Relaxed structures: Fm-3m NbC(100) on P21/m Ta2Se3(10-1)

10 cells of NbC(100) on 3 of Ta2Se3(10-1), with [021] along [101]; the film is strained by +2.4% and −0.9% in the plane and +0.0% along its normal. The learned potential PET-MAD placed the film on the substrate, for up to three pairs of terminations. DFT then relaxed up to 6 Å on each side of the interface, with the rest of the substrate held and the rest of the film rigid, and the same atoms of each slab alone.

The interface (60 C, 60 Nb, 36 Se and 24 Ta atoms), relaxed in r2SCAN+rVV10:
180
Lattice="0 9.912 0 -10.2449 0 0 0 0 38.4" pbc="T T F"
Se -7.679 6.409 7.48
Se -4.264 6.409 7.48
Se -0.85 6.409 7.48
Se -9.386 9.642 7.612
Se -5.971 9.642 7.612
Se -2.556 9.642 7.612
Se -9.386 3.419 7.906
Se -5.971 3.419 7.906
Se -2.556 3.419 7.906
Ta -7.678 1.585 8.428
Ta -4.263 1.585 8.428
Ta -0.848 1.585 8.428
Ta -7.682 8.292 9.195
Ta -4.267 8.292 9.195
Ta -0.852 8.292 9.195
Ta -9.389 5.808 9.306
Ta -5.974 5.808 9.306
Ta -2.559 5.808 9.306
Ta -9.387 2.616 10.445
Ta -5.973 2.616 10.445
Ta -2.558 2.616 10.445
Se -7.679 0.7 10.772
Se -4.264 0.7 10.772
Se -0.849 0.7 10.772
Se -9.389 7.702 10.98
Se -5.974 7.702 10.98
Se -2.559 7.702 10.98
Se -7.679 4.604 11.081
Se -4.264 4.604 11.081
Se -0.849 4.604 11.081
Se -9.383 2.497 13.448
Se -2.545 2.482 13.448
Se -5.968 2.488 13.475
Se -0.858 9.247 13.515
Se -4.265 9.252 13.531
Se -7.677 9.247 13.561
Se -9.393 6.334 13.822
Se -5.97 6.336 13.81
Se -2.555 6.312 13.794
Ta -4.268 4.445 14.171
Ta -0.837 4.449 14.195
Ta -7.676 4.463 14.193
Ta -4.143 1.211 15.232
Ta -0.837 1.237 15.205
Ta -7.782 1.256 15.209
Ta -2.552 8.621 15.319
Ta -9.425 8.668 15.338
Ta -5.944 8.685 15.359
Ta -9.375 5.447 16.226
Ta -5.949 5.445 16.201
Ta -2.546 5.423 16.195
Se -7.671 3.605 16.691
Se -4.237 3.572 16.665
Se -0.836 3.575 16.713
Se -4.28 7.349 16.938
Se -5.97 0.75 16.99
Se -0.878 7.31 16.972
Se -7.706 7.406 16.951
Se -2.489 0.522 17.073
Se -9.395 0.615 17.059
C -2.128 4.756 19.643
C -9.277 5.722 19.615
C -4.168 0.79 19.743
C -1.092 1.794 19.739
C -8.283 2.76 19.717
C -5.21 3.755 19.698
C -6.202 6.726 19.714
C -0.065 8.727 19.731
C -7.239 9.684 19.724
Nb -9.3 0.776 19.81
Nb -6.175 1.716 19.812
Nb -0.108 3.766 19.812
Nb -7.237 4.689 19.821
Nb -4.187 5.756 19.834
Nb -1.107 6.795 19.773
Nb -8.185 7.706 19.806
C -3.125 7.751 19.752
Nb -2.17 9.771 19.829
Nb -3.168 2.801 19.861
Nb -5.158 8.7 19.875
C -6.218 1.766 21.936
C -3.123 2.776 21.93
C -0.065 3.76 21.911
C -7.261 4.749 21.912
C -4.178 5.748 21.922
Nb -9.346 5.779 21.943
C -1.081 6.739 21.926
C -8.246 7.718 21.933
C -5.182 8.705 21.943
C -9.302 0.786 21.953
Nb -4.213 0.815 21.992
Nb -1.055 1.753 21.975
Nb -8.22 2.737 21.964
Nb -5.2 3.743 21.977
Nb -2.124 4.791 21.962
Nb -6.226 6.714 21.976
Nb -3.056 7.705 21.98
Nb -0.051 8.696 21.957
Nb -7.298 9.731 21.974
C -2.125 9.718 21.953
Nb -3.133 2.772 24.149
Nb -0.08 3.767 24.146
Nb -9.292 0.791 24.17
C -4.165 0.785 24.211
Nb -6.199 1.767 24.168
C -1.095 1.787 24.204
C -8.267 2.77 24.204
C -5.199 3.764 24.209
Nb -7.254 4.749 24.155
C -2.12 4.752 24.196
C -9.286 5.737 24.183
Nb -4.17 5.745 24.158
C -6.205 6.726 24.202
Nb -1.078 6.729 24.163
Nb -8.251 7.712 24.15
C -3.144 7.732 24.21
Nb -5.193 8.714 24.157
C -0.071 8.719 24.21
C -7.239 9.703 24.207
Nb -2.133 9.72 24.17
C -9.288 0.786 26.407
Nb -4.165 0.786 26.407
C -6.214 1.778 26.407
Nb -1.092 1.778 26.407
Nb -8.263 2.769 26.407
C -3.141 2.769 26.407
Nb -5.19 3.76 26.407
C -0.067 3.76 26.407
C -7.239 4.751 26.407
Nb -2.116 4.751 26.407
Nb -9.288 5.742 26.407
C -4.165 5.742 26.407
Nb -6.214 6.734 26.407
C -1.092 6.734 26.407
C -8.263 7.725 26.407
Nb -3.141 7.725 26.407
C -5.19 8.716 26.407
Nb -0.067 8.716 26.407
Nb -7.239 9.707 26.407
C -2.116 9.707 26.407
Nb -9.286 0.788 28.602
Nb -6.212 1.779 28.602
Nb -3.139 2.77 28.602
Nb -0.065 3.762 28.602
Nb -7.237 4.753 28.602
Nb -4.163 5.744 28.602
Nb -1.09 6.735 28.602
Nb -8.261 7.726 28.602
Nb -5.188 8.718 28.602
Nb -2.114 9.709 28.602
C -4.163 0.787 28.659
C -1.09 1.778 28.659
C -8.261 2.769 28.659
C -5.188 3.76 28.659
C -2.114 4.752 28.659
C -9.286 5.743 28.659
C -6.212 6.734 28.659
C -3.139 7.725 28.659
C -0.065 8.716 28.659
C -7.237 9.708 28.659
Nb -4.162 0.791 30.717
Nb -1.088 1.782 30.717
Nb -8.259 2.773 30.717
Nb -5.186 3.764 30.717
Nb -2.113 4.756 30.717
Nb -9.284 5.747 30.717
Nb -6.21 6.738 30.717
Nb -3.137 7.729 30.717
Nb -0.064 8.72 30.717
Nb -7.235 9.711 30.717
C -9.283 0.788 30.928
C -6.21 1.779 30.928
C -3.136 2.77 30.928
C -0.063 3.761 30.928
C -7.234 4.753 30.928
C -4.161 5.744 30.928
C -1.087 6.735 30.928
C -8.259 7.726 30.928
C -5.185 8.717 30.928
C -2.112 9.709 30.928

The strained slab of Fm-3m NbC(100) alone (60 C and 60 Nb atoms), relaxed in r2SCAN+rVV10:
120
Lattice="0 9.912 0 -10.2449 0 0 0 0 25.6" pbc="T T F"
C -4.146 0.817 7.206
C -1.073 1.808 7.206
C -8.245 2.8 7.206
C -5.171 3.791 7.206
C -2.098 4.782 7.205
C -9.269 5.773 7.206
C -6.196 6.764 7.205
C -3.122 7.756 7.206
C -0.049 8.747 7.206
C -7.22 9.738 7.205
Nb -9.269 0.817 7.378
Nb -6.196 1.808 7.378
Nb -3.122 2.8 7.378
Nb -0.049 3.791 7.378
Nb -7.22 4.782 7.378
Nb -4.147 5.773 7.378
Nb -1.073 6.764 7.378
Nb -8.245 7.755 7.378
Nb -5.171 8.747 7.378
Nb -2.098 9.738 7.378
C -9.269 0.817 9.442
C -6.195 1.809 9.442
C -3.122 2.8 9.442
C -0.049 3.791 9.442
C -7.22 4.782 9.442
C -4.146 5.773 9.442
C -1.073 6.764 9.442
C -8.244 7.756 9.442
C -5.171 8.747 9.442
C -2.097 9.738 9.442
Nb -4.146 0.817 9.513
Nb -1.073 1.808 9.513
Nb -8.245 2.799 9.513
Nb -5.171 3.791 9.513
Nb -2.098 4.782 9.513
Nb -9.268 5.773 9.513
Nb -6.195 6.764 9.513
Nb -3.122 7.755 9.513
Nb -0.049 8.747 9.513
Nb -7.22 9.738 9.513
Nb -9.27 0.817 11.679
C -4.147 0.818 11.724
Nb -6.193 1.808 11.679
C -1.071 1.808 11.724
C -8.246 2.801 11.724
Nb -3.124 2.8 11.679
C -5.17 3.79 11.724
Nb -0.048 3.791 11.679
Nb -7.222 4.783 11.679
C -2.099 4.783 11.724
C -9.267 5.772 11.724
Nb -4.144 5.773 11.679
C -6.196 6.765 11.724
Nb -1.074 6.764 11.679
Nb -8.243 7.756 11.678
C -3.121 7.755 11.724
Nb -5.174 8.748 11.679
C -0.05 8.748 11.724
C -7.219 9.737 11.724
Nb -2.096 9.738 11.679
C -9.269 0.818 13.924
Nb -4.146 0.818 13.924
C -6.195 1.809 13.924
Nb -1.073 1.809 13.924
Nb -8.244 2.8 13.924
C -3.122 2.8 13.924
Nb -5.171 3.791 13.924
C -0.048 3.791 13.924
C -7.22 4.782 13.924
Nb -2.097 4.782 13.924
Nb -9.269 5.774 13.924
C -4.146 5.774 13.924
Nb -6.195 6.765 13.924
C -1.073 6.765 13.924
C -8.244 7.756 13.924
Nb -3.122 7.756 13.924
C -5.171 8.747 13.924
Nb -0.048 8.747 13.924
Nb -7.22 9.738 13.924
C -2.097 9.738 13.924
Nb -9.267 0.819 16.119
Nb -6.193 1.81 16.119
Nb -3.12 2.802 16.119
Nb -0.046 3.793 16.119
Nb -7.218 4.784 16.119
Nb -4.144 5.775 16.119
Nb -1.071 6.766 16.119
Nb -8.242 7.758 16.119
Nb -5.169 8.749 16.119
Nb -2.095 9.74 16.119
C -4.144 0.818 16.176
C -1.071 1.809 16.176
C -8.242 2.8 16.176
C -5.168 3.792 16.176
C -2.095 4.783 16.176
C -9.267 5.774 16.176
C -6.193 6.765 16.176
C -3.119 7.756 16.176
C -0.046 8.748 16.176
C -7.218 9.739 16.176
Nb -4.143 0.822 18.233
Nb -1.069 1.813 18.233
Nb -8.241 2.804 18.233
Nb -5.167 3.796 18.233
Nb -2.094 4.787 18.233
Nb -9.265 5.778 18.233
Nb -6.191 6.769 18.233
Nb -3.118 7.76 18.233
Nb -0.045 8.752 18.233
Nb -7.216 9.743 18.233
C -9.264 0.819 18.445
C -6.191 1.81 18.445
C -3.117 2.801 18.445
C -0.044 3.792 18.445
C -7.215 4.784 18.445
C -4.142 5.775 18.445
C -1.068 6.766 18.445
C -8.24 7.757 18.445
C -5.166 8.748 18.445
C -2.093 9.74 18.445
